Relaxed surfaces of HfNbAlC (P-3m1)

Miller indices refer to the conventional cell with roughly a = 3.2 Å, c = 14.1 Å. A slab's termination, or an adsorbate's site, needn't be the most stable one. Unless it was free, the lattice is the bulk crystal's, which may come from another functional.

A (0001) slab (2 Al, 2 C, 2 Hf and 2 Nb atoms), relaxed in r2SCAN with the first 3 atoms held:
8
Lattice="3.1858 0 0 -1.5929 2.759 0 0 0 26.773" pbc="T T F"
Al 1.593 0.92 12.403
Nb 0 1.839 14.625
C 0 0 15.838
Hf 1.593 0.92 7.496
C 0 0 8.767
Hf 0 1.839 10.05
Nb 1.593 0.92 17.058
Al 0 1.839 19.223

A (10-10) slab (8 Al, 8 C, 8 Hf and 8 Nb atoms), relaxed in r2SCAN:
32
Lattice="3.1858 0 0 0 14.1261 0 0 0 26.9555" pbc="T T F"
Al 1.593 10.431 7.924
Hf 0 12.839 8.452
Nb 0 8.234 8.737
C 1.593 0.057 9.185
C 1.593 6.908 9.348
Hf 0 1.257 10.198
Nb 0 5.843 10.361
Al 0 10.522 10.369
Hf 1.593 12.853 11.129
Nb 1.593 8.275 11.236
Al 1.593 3.605 11.254
C 0 0.022 12.066
C 0 7.027 12.138
Hf 1.593 1.251 13.013
Al 1.593 10.533 12.997
Nb 1.593 5.831 13.068
Nb 0 8.295 13.887
Hf 0 12.875 13.942
Al 0 3.593 13.958
C 1.593 7.099 14.817
C 1.593 14.105 14.889
Nb 0 5.851 15.719
Al 0 10.521 15.702
Hf 0 1.274 15.826
Al 1.593 3.605 16.586
Nb 1.593 8.283 16.595
Hf 1.593 12.869 16.757
C 0 7.218 17.607
C 0 14.069 17.77
Nb 1.593 5.892 18.219
Hf 1.593 1.287 18.504
Al 0 3.695 19.032

A (10-12) slab (8 Al, 8 C, 8 Hf and 8 Nb atoms), relaxed in r2SCAN:
32
Lattice="3.1858 0 0 0 15.1656 0 0 0 25.3505" pbc="T T F"
Hf 0 10.957 7.52
C 1.593 11.956 8.544
Nb 1.593 5.872 8.715
Al 0 8.168 8.653
C 0 4.418 8.804
Nb 1.593 3.062 9.352
Al 0 0.639 9.461
Hf 0 12.869 9.892
Hf 1.593 10.16 10.06
Nb 0 5.018 11.069
Al 1.593 7.398 11.102
C 0 11.106 11.332
C 1.593 3.515 11.418
Al 1.593 14.802 11.712
Nb 0 2.067 11.859
Hf 1.593 11.993 12.603
Hf 0 9.303 12.747
Nb 1.593 4.064 13.491
Al 0 6.494 13.639
C 0 2.616 13.932
C 1.593 10.191 14.018
Al 0 13.899 14.248
Nb 1.593 1.114 14.282
Hf 0 11.137 15.291
Hf 1.593 8.428 15.459
Al 1.593 5.493 15.89
Nb 0 3.069 15.999
C 1.593 1.713 16.547
Nb 0 0.259 16.635
Al 1.593 13.129 16.697
C 0 9.341 16.806
Hf 1.593 10.34 17.831

A (10-13) slab (20 Al, 20 C, 20 Hf and 20 Nb atoms), relaxed in r2SCAN:
80
Lattice="6.3715 0 0 1.5929 16.3724 0 0 0 26.9022" pbc="T T F"
C 1.594 16.126 7.476
Hf 1.592 14.248 8.378
Hf 4.779 14.321 8.383
Hf 1.557 0.561 8.634
Hf 4.815 0.561 8.632
Al 1.575 3.523 8.704
Al 4.798 3.524 8.705
C 1.593 7.373 8.685
C 4.779 7.369 8.684
Nb 3.188 8.82 8.803
Nb 6.37 8.819 8.801
Nb 3.186 5.939 9.016
Nb 6.372 5.937 9.013
Al 4.779 11.165 9.034
Al 1.592 11.125 9.092
C 3.188 14.943 9.729
C 6.37 14.944 9.73
Al 6.372 2.149 10.797
Al 3.186 2.167 10.786
Hf 3.193 12.909 10.782
Hf 6.364 12.91 10.781
Nb 1.593 7.572 11.007
Nb 4.778 7.566 11.005
C 3.185 6.041 11.148
C 6.372 6.04 11.149
Hf 1.593 15.574 11.209
Hf 4.779 15.602 11.184
Nb 1.591 4.539 11.327
Nb 4.78 4.538 11.327
Al 3.197 9.952 11.363
Al 6.361 9.952 11.36
C 1.593 13.562 12.224
C 4.779 13.575 12.219
Al 1.592 0.792 13.202
Al 4.78 0.791 13.204
Nb 3.186 6.236 13.316
Nb 6.372 6.237 13.314
Hf 1.593 11.55 13.26
Hf 4.778 11.555 13.264
C 1.593 4.699 13.451
C 4.779 4.699 13.451
Nb 3.186 3.161 13.588
Nb 6.372 3.163 13.586
Hf 3.185 14.221 13.642
Hf 6.372 14.216 13.638
Al 1.594 8.607 13.7
Al 4.778 8.608 13.698
C 3.186 12.209 14.678
C 6.372 12.196 14.683
Al 1.582 15.819 15.539
Al 4.789 15.819 15.542
Nb 1.594 4.86 15.575
Nb 4.777 4.861 15.575
Hf 3.186 10.197 15.693
Hf 6.371 10.169 15.719
C 3.185 3.358 15.753
C 6.372 3.357 15.754
Nb 1.592 1.827 15.895
Nb 4.779 1.833 15.897
Al 3.185 7.25 16.105
Al 6.371 7.232 16.117
Hf 1.585 12.862 16.121
Hf 4.786 12.861 16.122
C 1.591 10.828 17.173
C 4.781 10.827 17.172
Al 3.186 14.646 17.81
Nb 3.185 3.462 17.889
Nb 6.372 3.459 17.887
Al 6.371 14.606 17.868
Nb 3.187 0.58 18.101
Nb 6.37 0.579 18.099
C 1.592 2.026 18.217
C 4.779 2.03 18.219
Al 1.61 5.876 18.198
Al 4.76 5.875 18.197
Hf 1.629 8.838 18.268
Hf 4.742 8.838 18.27
Hf 6.371 11.45 18.52
Hf 3.186 11.523 18.524
C 3.185 9.645 19.426

A (01-18) slab (14 Al, 14 C, 14 Hf and 14 Nb atoms), relaxed in r2SCAN with the first 26 atoms held:
56
Lattice="3.1858 0 0 0 26.2051 0 0 0 28.3863" pbc="T T F"
Hf 0 8.433 11.962
Al 0 12.8 11.963
C 1.593 6.971 12.54
C 1.593 20.074 12.54
Nb 1.593 22.277 12.509
Nb 1.593 17.871 12.57
Al 0 1.143 13.117
Hf 0 5.51 13.118
Hf 1.593 10.757 13.449
Al 1.593 15.124 13.45
C 0 9.295 14.027
C 0 22.398 14.027
Nb 0 24.601 13.997
Nb 0 20.195 14.057
Al 1.593 3.466 14.604
Hf 1.593 7.833 14.605
Hf 0 13.081 14.936
Al 0 17.448 14.937
Nb 1.593 0.72 15.484
C 1.593 11.619 15.514
Nb 1.593 22.518 15.545
C 1.593 24.721 15.514
Al 0 5.79 16.091
Hf 0 10.157 16.092
Hf 1.593 15.404 16.423
Al 1.593 19.771 16.425
Hf 1.593 1.284 7.525
C 0 25.998 7.98
Hf 1.593 24.635 8.67
Hf 0 3.662 8.953
Al 1.593 21.377 9.151
C 1.593 2.219 9.525
Nb 1.593 17.634 9.717
Hf 0 0.745 10.144
Al 0 23.09 10.431
Hf 1.593 6.066 10.462
C 0 4.607 11.026
Nb 0 19.98 11.026
Nb 0 15.628 11.139
C 0 17.79 11.073
Hf 1.593 3.125 11.602
Al 1.593 25.099 11.718
C 0 0.785 16.957
Nb 0 2.979 16.972
Nb 0 24.772 17.014
C 0 14.013 17.069
Al 1.593 7.854 17.464
Hf 1.593 12.52 17.532
Al 0 22.013 17.81
Nb 1.593 0.786 18.444
C 1.593 3.03 18.493
Nb 1.593 5.251 18.658
Al 1.593 24.295 19.334
Nb 0 3.046 19.919
C 0 5.027 19.931
Al 0 0.153 20.693

A (01-15) slab (24 Al, 24 C, 24 Hf and 24 Nb atoms), relaxed in r2SCAN:
96
Lattice="3.1858 0 0 0 39.489 0 0 0 26.8434" pbc="T T F"
C 0 5.52 7.678
Nb 0 7.432 8.192
Hf 0 17.328 8.16
Nb 1.593 27.096 8.25
Hf 1.593 37.071 8.176
C 1.593 15.775 8.28
C 0 35.519 8.296
Al 0 10.983 8.466
Al 1.593 30.706 8.473
Hf 0 14.279 8.656
Hf 1.593 34.024 8.672
Nb 1.593 4.996 8.86
Nb 0 24.787 9.141
Al 1.593 2.223 9.449
Al 0 22.01 9.428
C 1.593 7.084 9.56
C 0 26.857 9.609
Nb 1.593 9.279 10.04
Nb 0 28.989 10.038
Al 1.593 12.382 10.08
Hf 1.593 19.379 10.124
Al 0 32.124 10.083
Hf 0 39.118 10.13
C 0 17.808 10.298
C 1.593 37.547 10.314
Hf 1.593 16.221 10.591
Hf 0 35.961 10.608
Nb 0 6.823 11.049
Nb 1.593 26.571 11.105
Al 0 3.945 11.251
Al 1.593 23.682 11.28
C 0 8.932 11.537
C 1.593 28.696 11.56
Al 0 14.052 11.733
Al 1.593 33.797 11.748
Nb 0 11.077 11.923
Nb 1.593 30.823 11.921
Hf 1.593 1.567 12.243
Hf 0 21.324 12.237
C 0 0 12.363
C 1.593 19.748 12.36
Hf 0 18.174 12.54
Hf 1.593 37.914 12.556
Nb 1.593 8.696 13.023
Nb 0 28.448 13.035
Al 1.593 5.807 13.26
Al 0 25.546 13.288
C 1.593 10.828 13.419
C 0 30.589 13.424
Al 1.593 15.87 13.555
Al 0 35.61 13.583
Nb 1.593 12.969 13.808
Nb 0 32.72 13.821
Hf 0 3.502 14.288
Hf 1.593 23.243 14.304
C 1.593 1.928 14.481
C 0 21.668 14.483
Hf 0 0.36 14.6
Hf 1.593 20.093 14.606
Nb 0 10.593 14.922
Nb 1.593 30.34 14.92
Al 0 7.619 15.095
Al 1.593 27.365 15.11
C 0 12.721 15.283
C 1.593 32.485 15.307
Al 0 17.734 15.564
Al 1.593 37.472 15.592
Nb 0 14.846 15.739
Nb 1.593 34.593 15.795
Hf 1.593 5.455 16.236
Hf 0 25.196 16.252
C 0 3.869 16.529
C 1.593 23.609 16.545
Hf 1.593 2.298 16.714
Hf 0 22.038 16.72
Al 1.593 9.292 16.76
Nb 1.593 12.428 16.806
Al 0 29.034 16.764
Nb 0 32.138 16.804
C 1.593 14.56 17.235
C 0 34.332 17.284
Al 1.593 19.407 17.415
Al 0 39.193 17.394
Nb 1.593 16.629 17.703
Nb 0 36.42 17.983
Hf 0 7.393 18.171
Hf 1.593 27.137 18.187
Al 0 10.711 18.371
Al 1.593 30.433 18.377
C 1.593 5.898 18.548
Nb 0 14.32 18.593
C 0 25.642 18.563
Hf 0 4.346 18.668
Hf 1.593 24.089 18.683
Nb 1.593 33.984 18.651
C 1.593 35.896 19.165

A (01-13) slab (20 Al, 20 C, 20 Hf and 20 Nb atoms), relaxed in r2SCAN:
80
Lattice="3.1858 0 0 0 32.7447 0 0 0 26.9022" pbc="T T F"
C 0 6.328 7.66
Hf 1.593 13.476 8.469
C 0 15.012 8.467
C 1.593 31.265 8.531
Al 1.593 2.728 8.621
Nb 0 8.085 8.578
Al 0 19.274 8.647
Hf 0 29.729 8.585
Nb 1.593 5.573 8.701
Nb 1.593 24.465 8.714
Hf 0 0.059 8.804
Hf 1.593 16.549 8.769
Al 0 11.099 9.09
Nb 0 22.046 9.069
Al 1.593 27.366 9.211
C 1.593 7.463 9.856
C 0 23.939 10.025
Al 0 4.031 10.763
Nb 1.593 9.487 10.835
Hf 0 14.808 10.814
Al 1.593 20.456 10.865
Hf 1.593 31.114 10.89
C 1.593 16.387 10.996
Nb 0 25.854 11.018
C 0 32.699 11.039
Hf 1.593 1.494 11.223
Al 1.593 12.34 11.213
Hf 0 17.936 11.215
Nb 0 6.884 11.255
Nb 1.593 23.293 11.419
Al 0 28.678 11.368
C 0 8.858 12.206
C 1.593 25.251 12.407
Nb 0 10.865 13.116
Al 1.593 5.463 13.224
Hf 1.593 16.193 13.251
Al 0 21.827 13.327
Nb 1.593 27.241 13.298
Hf 0 32.556 13.3
C 1.593 1.395 13.451
C 0 17.767 13.451
Hf 0 2.978 13.602
Nb 1.593 8.293 13.604
Al 0 13.707 13.575
Hf 1.593 19.341 13.651
Al 1.593 30.072 13.679
Nb 0 24.669 13.786
C 1.593 10.283 14.495
C 0 26.677 14.696
Al 0 6.856 15.534
Nb 1.593 12.241 15.483
Nb 0 28.651 15.647
Hf 1.593 1.296 15.679
Hf 0 17.598 15.687
Al 1.593 23.195 15.69
C 0 2.835 15.863
Nb 0 9.68 15.884
C 1.593 19.147 15.906
Hf 1.593 4.42 16.012
Al 1.593 15.079 16.037
Hf 0 20.727 16.089
Nb 1.593 26.047 16.067
Al 0 31.503 16.139
C 0 11.595 16.878
C 1.593 28.071 17.047
Al 1.593 8.168 17.691
Nb 0 13.488 17.833
Al 0 24.435 17.812
Hf 0 2.73 18.098
Hf 1.593 18.985 18.133
Nb 1.593 11.069 18.188
Nb 1.593 29.962 18.201
Al 1.593 0.062 18.281
Hf 0 5.805 18.317
Al 0 16.26 18.255
Nb 0 27.449 18.324
C 1.593 4.269 18.371
C 0 20.522 18.435
Hf 1.593 22.058 18.434
C 0 29.206 19.242

A (01-12) slab (8 Al, 8 C, 8 Hf and 8 Nb atoms), relaxed in r2SCAN:
32
Lattice="3.1858 0 0 0 15.1656 0 0 0 25.3056" pbc="T T F"
Nb 0 8.625 7.834
Hf 1.593 13.709 8.405
C 0 0.054 8.615
Al 0 11.321 8.675
C 1.593 7.627 8.766
Hf 1.593 1.517 9.156
Al 0 4.123 9.392
Nb 0 6.871 10.058
Nb 1.593 9.46 10.15
Hf 0 14.639 10.913
Al 1.593 12.157 10.987
C 1.593 1.017 11.332
C 0 8.588 11.404
Hf 0 2.502 11.791
Al 1.593 5.043 11.75
Nb 0 10.399 12.649
Nb 1.593 7.778 12.656
Hf 1.593 0.51 13.515
Al 0 13.134 13.555
C 1.593 9.589 13.902
C 0 1.995 13.974
Al 0 6.02 14.318
Hf 1.593 3.538 14.393
Nb 0 8.717 15.156
Nb 1.593 11.306 15.247
Al 1.593 14.054 15.914
Hf 0 1.495 16.15
C 0 10.55 16.539
Al 1.593 6.856 16.631
C 1.593 2.958 16.69
Hf 0 4.468 16.901
Nb 1.593 9.552 17.472

A (01-18) slab (14 Al, 14 C, 14 Hf and 14 Nb atoms), relaxed in r2SCAN with the first 28 atoms held:
56
Lattice="3.1858 0 0 0 26.2051 0 0 0 28.7186" pbc="T T F"
Al 0 13.405 11.962
Hf 0 17.772 11.963
Al 1.593 1.181 12.295
Hf 1.593 23.019 12.294
Nb 0 10.658 12.842
Nb 0 6.252 12.902
C 0 8.455 12.872
C 0 21.558 12.872
Al 1.593 15.729 13.449
Hf 1.593 20.096 13.45
Al 0 3.505 13.782
Hf 0 25.343 13.781
Nb 1.593 12.982 14.329
Nb 1.593 8.576 14.39
C 1.593 10.779 14.359
C 1.593 23.881 14.359
Al 0 18.053 14.936
Hf 0 22.42 14.937
Hf 1.593 1.462 15.269
Al 1.593 5.829 15.27
C 0 0 15.847
C 0 13.103 15.847
Nb 0 15.306 15.816
Nb 0 10.899 15.877
Al 1.593 20.376 16.423
Hf 1.593 24.743 16.425
Hf 0 3.786 16.756
Al 0 8.152 16.757
Hf 0 15.899 7.876
Al 1.593 7.789 8.314
C 1.593 14.412 8.33
Nb 1.593 4.339 8.482
Hf 0 13.037 9.007
Al 0 9.763 9.233
Hf 1.593 18.27 9.302
C 0 3.882 9.789
Nb 0 6.17 9.907
C 0 16.831 9.884
Hf 1.593 15.36 10.493
Al 1.593 11.373 10.69
Hf 0 20.687 10.795
Nb 1.593 3.982 11.282
Nb 1.593 8.398 11.336
C 1.593 19.226 11.359
C 1.593 6.155 11.454
Nb 1.593 13.123 17.337
C 1.593 15.358 17.282
C 1.593 2.405 17.4
Nb 1.593 17.543 17.473
Hf 0 0.906 17.867
Al 1.593 10.392 18.161
Nb 0 15.254 18.777
C 0 17.533 18.977
Al 0 12.557 19.639
Nb 1.593 17.189 20.331
Al 1.593 14.541 21.052

A (10-17) slab (28 Al, 28 C, 28 Hf and 28 Nb atoms), relaxed in r2SCAN:
112
Lattice="6.3715 0 0 1.5929 23.9276 0 0 0 26.4017" pbc="T T F"
Hf 1.593 21.733 7.428
C 1.594 23.792 7.368
Hf 4.779 21.813 7.454
Nb 3.186 9.3 8.149
Nb 6.37 9.301 8.149
C 1.593 10.741 8.359
C 4.778 10.742 8.357
Al 3.183 5.041 8.452
Al 6.373 5.021 8.454
Hf 1.549 0.14 8.778
Hf 4.825 0.139 8.779
Nb 3.183 12.043 9.032
Nb 6.373 12.04 9.038
Al 3.222 15.659 8.989
Al 6.336 15.66 8.991
Hf 3.195 19.524 9.014
Hf 6.363 19.525 9.013
C 3.187 21.799 8.953
C 6.372 21.799 8.953
Nb 1.591 7.066 9.593
Nb 4.78 7.065 9.593
Al 1.618 2.988 9.815
Al 4.748 2.989 9.814
C 3.187 8.499 10.094
C 6.37 8.5 10.095
Al 1.594 13.947 10.259
Al 4.777 13.903 10.304
Hf 1.594 21.75 10.546
Hf 4.779 21.792 10.532
Nb 1.593 9.959 10.551
Nb 4.778 9.964 10.552
C 1.594 19.472 10.562
C 4.779 19.497 10.572
Hf 1.593 17.218 10.774
Hf 4.779 17.234 10.78
Nb 3.185 4.925 11.236
Nb 6.371 4.92 11.236
Al 3.186 0.704 11.333
Al 6.373 0.692 11.333
C 1.591 6.372 11.649
C 4.779 6.371 11.649
Al 3.176 11.969 11.868
Al 6.381 11.966 11.87
Nb 3.186 7.812 12.134
Nb 6.371 7.814 12.135
Hf 3.184 19.523 12.174
Hf 6.374 19.524 12.17
C 3.186 17.256 12.339
C 6.372 17.256 12.337
Hf 3.184 14.983 12.482
Hf 6.373 14.981 12.482
Nb 1.595 2.708 12.675
Nb 4.777 2.708 12.674
Al 3.187 22.405 12.978
Al 6.372 22.408 12.975
C 3.186 4.17 13.201
C 6.372 4.17 13.201
Al 1.593 9.859 13.426
Al 4.778 9.863 13.424
Nb 1.594 5.632 13.727
Nb 4.777 5.631 13.727
Hf 1.591 17.286 13.919
Hf 4.78 17.284 13.92
C 1.592 15.012 14.064
C 4.779 15.012 14.063
Hf 1.59 12.743 14.232
Hf 4.781 12.744 14.227
Nb 3.186 0.528 14.267
Nb 6.372 0.526 14.267
Al 1.583 20.302 14.531
Al 4.789 20.298 14.534
C 1.592 1.968 14.753
C 4.78 1.968 14.753
Al 3.185 7.635 15.069
Al 6.37 7.647 15.069
Nb 3.186 3.415 15.166
Nb 6.372 3.419 15.166
Hf 3.185 15.034 15.621
Hf 6.371 15.049 15.628
C 3.186 12.771 15.83
C 6.371 12.795 15.84
Nb 3.186 22.303 15.85
Hf 3.186 10.475 15.87
Hf 6.371 10.517 15.855
Nb 6.372 22.308 15.851
Al 6.371 18.321 16.142
Al 3.187 18.364 16.098
C 1.595 23.767 16.306
C 4.778 23.769 16.308
Al 1.624 5.351 16.588
Al 4.753 5.352 16.587
Nb 1.591 1.274 16.809
Nb 4.781 1.274 16.808
C 1.593 10.468 17.448
C 4.778 10.468 17.449
Hf 1.601 12.742 17.389
Hf 4.77 12.743 17.388
Al 1.629 16.607 17.41
Al 4.743 16.608 17.413
Nb 1.591 20.227 17.363
Nb 4.781 20.225 17.369
Hf 1.547 8.2 17.623
Hf 4.822 8.2 17.624
Al 3.188 3.299 17.95
Al 6.37 3.318 17.948
C 3.186 21.525 18.045
C 6.372 21.526 18.043
Nb 1.594 22.966 18.253
Nb 4.778 22.967 18.253
Hf 3.185 10.454 18.947
C 6.371 8.475 19.033
Hf 6.371 10.535 18.974

A (02-21) slab (16 Al, 16 C, 16 Hf and 16 Nb atoms), relaxed in r2SCAN with the first 28 atoms held:
64
Lattice="3.1858 0 0 -1.5929 28.3867 0 0 0 27.8083" pbc="T T F"
Al 1.593 25.133 11.619
C 0 14.596 11.724
Al 1.593 4.058 11.829
Nb 1.593 20.507 12.071
Hf 0 27.565 12.305
C 0 7.566 12.41
Hf 1.593 15.954 12.515
Nb 0 23.011 12.75
Al 1.593 11.074 12.992
C 0 0.536 13.097
Al 0 18.385 13.202
Nb 1.593 6.448 13.444
Hf 0 13.506 13.678
C 1.593 21.893 13.783
Hf 1.593 1.894 13.888
Nb 0 8.952 14.123
Al 0 25.402 14.365
C 1.593 14.864 14.47
Al 0 4.326 14.575
Nb 0 20.775 14.817
Hf 1.593 27.833 15.051
C 1.593 7.834 15.156
Hf 0 16.222 15.261
Nb 1.593 23.28 15.496
Al 0 11.342 15.738
C 1.593 0.804 15.843
Al 1.593 18.653 15.948
Nb 0 6.716 16.189
Al 1.593 10.533 7.893
Hf 0 12.966 8.224
C 1.593 14.369 8.835
Nb 0 8.436 8.914
Al 0 24.849 9.207
Hf 1.593 27.289 9.602
C 1.593 7.182 9.656
Hf 0 15.648 9.734
C 1.593 0.296 10.224
Nb 1.593 22.734 10.22
Al 0 10.847 10.336
Al 1.593 18.105 10.613
Nb 0 6.208 10.756
Hf 1.593 13.232 10.897
C 0 21.528 10.998
Hf 0 1.594 11.106
Nb 1.593 8.703 11.422
Hf 1.593 13.801 16.455
C 0 22.182 16.48
Hf 0 2.173 16.67
Nb 1.593 9.199 16.816
Al 1.593 25.678 17.06
Al 1.593 4.557 17.247
C 0 15.092 17.344
Nb 1.593 21.038 17.496
Hf 0 28.129 17.834
C 0 8.239 17.931
Hf 1.593 16.478 17.965
Nb 0 23.523 18.165
Al 0 18.848 18.452
C 0 1.032 18.728
Nb 1.593 6.983 18.679
Hf 1.593 2.431 19.344
C 1.593 22.532 19.27
Al 0 4.869 19.677
Nb 0 21.292 19.9

A (20-21) slab (16 Al, 16 C, 16 Hf and 16 Nb atoms), relaxed in r2SCAN with the first 28 atoms held:
64
Lattice="3.1858 0 0 1.5929 28.3867 0 0 0 27.833" pbc="T T F"
Hf 1.593 26.403 11.619
Al 1.593 9.823 11.848
C 3.186 20.553 11.972
Al 3.186 2.896 12.095
Hf 1.593 14.702 12.324
Nb 3.186 7.522 12.547
C 3.186 27.582 12.658
Nb 1.593 19.256 12.769
Hf 3.186 12.075 12.992
Al 1.593 23.882 13.221
C 1.593 6.225 13.345
Al 3.186 16.955 13.468
Hf 3.186 0.375 13.697
Nb 3.186 21.581 13.92
C 1.593 13.255 14.031
Nb 3.186 4.928 14.142
Hf 3.186 26.135 14.365
Al 3.186 9.555 14.594
C 1.593 20.284 14.717
Al 1.593 2.628 14.841
Hf 3.186 14.434 15.07
Nb 1.593 7.254 15.293
C 1.593 27.314 15.404
Nb 3.186 18.988 15.515
Hf 1.593 11.807 15.738
Al 3.186 23.614 15.967
C 3.186 5.957 16.09
Al 1.593 16.687 16.214
Hf 3.186 12.596 7.616
Al 1.593 24.327 8.119
C 1.593 13.847 8.359
Nb 3.186 22.073 8.714
Hf 3.186 26.646 8.926
C 1.593 20.696 9.198
Al 3.186 10 9.338
Hf 3.186 14.953 9.523
C 1.593 27.902 9.794
Nb 1.593 7.741 10.019
Nb 3.186 19.532 10.093
Hf 1.593 12.335 10.209
C 3.186 6.374 10.538
Al 3.186 24.173 10.58
Al 1.593 17.203 10.77
Hf 1.593 0.616 10.91
Nb 1.593 21.855 11.221
C 3.186 13.554 11.262
Nb 1.593 5.212 11.445
Hf 1.593 0.113 16.476
Nb 1.593 21.308 16.606
Nb 1.593 4.647 16.839
C 3.186 12.996 16.856
Al 1.593 9.26 17.167
Hf 1.593 25.894 17.156
Al 3.186 2.342 17.488
C 3.186 20.157 17.519
Hf 1.593 14.164 17.778
Nb 3.186 6.969 17.964
Nb 1.593 18.792 18.03
C 3.186 26.987 18.279
Al 3.186 16.52 18.615
C 1.593 5.817 18.874
Hf 1.593 28.244 19.151
Nb 3.186 4.447 19.353
Al 1.593 2.182 19.938
